Trigonal Sr2AuO2I from first principles

This crystal was built from Ba2AuO2Br (R-3m; itself a constructed crystal) by replacing Ba by Sr, then replacing Br by I.

We optimised the atoms and lattice with plane-wave r2SCAN in our DFT code, keeping the symmetry. We then ran the hybrid HSE06 (our DFT code) on the result. For comparison we relaxed it with PBEsol (our DFT code) and the machine-learned potential MACE-MPA-0.

Computing times, on virtual CPUs of a shared AMD EPYC server
Method | k-points | One run
r2SCAN (our DFT code) | 7×7×7 | 36 s on 1 CPU
PBEsol (our DFT code) | 7×7×7 | 35 s on 1 CPU
r2SCAN+D3(BJ) (our DFT code) | 7×7×7 | 23 s on 1 CPU
r2SCAN50 (VASP) | 4×4×4 | not given
HSE06 (our DFT code) | 4×4×4 | 47 s on 1 CPU
MACE-MPA-0 | n/a | under 1 s on 1 CPU
One run is the wall time to compute the 6-atom cell from scratch, at fixed geometry with those k-points, plus any analysis of its bands, orbitals and charges, which differs between methods.

Spin-orbit coupling is left out of the properties listed below, though the crystal holds I. The formation energy's elemental references include the I2 molecule.

The crystal is trigonal (R-3m). Its primitive cell in fractional coordinates:
a, b, c = 4.127, 4.127, 10.389 Å; α, β, γ = 101.46°, 101.46°, 60°
O 0.0661 0.0661 0.1984
O 0.9339 0.9339 0.8016
I 0.5 0.5 0.5
Sr 0.2499 0.2499 0.7496
Sr 0.7501 0.7501 0.2504
Au 0 0 0

Sr has 3 I at 3.47 and 3 O at 2.44 Å.

At 0 K, r2SCAN finds no imaginary vibration at the zone centre.

Property | r2SCAN | HSE06 | PBEsol | MACE-MPA-0
Band gap (eV) | 2.83 | 3.57 | 2.41 | n/a
Formation energy (eV/atom) | −2.130 | n/a | −1.975 | −2.003
Volume per atom (Å³) | 24.86 | n/a | 24.10 | 25.58
Mean static permittivity | 8.2 | n/a | 8.8 | n/a
Bulk modulus (GPa) | n/a | n/a | 49 | 40
Harmonic-mean electron mass (m_e) | 0.608 | n/a | 0.577 | n/a

In r2SCAN the gap is direct; the valence edge is mainly O p and Au d. r2SCAN50 typically makes a semiconductor's gap 2.2 eV too wide. The hybrid r2SCAN50 in the program VASP disagrees on the band gap, giving 5.97 eV.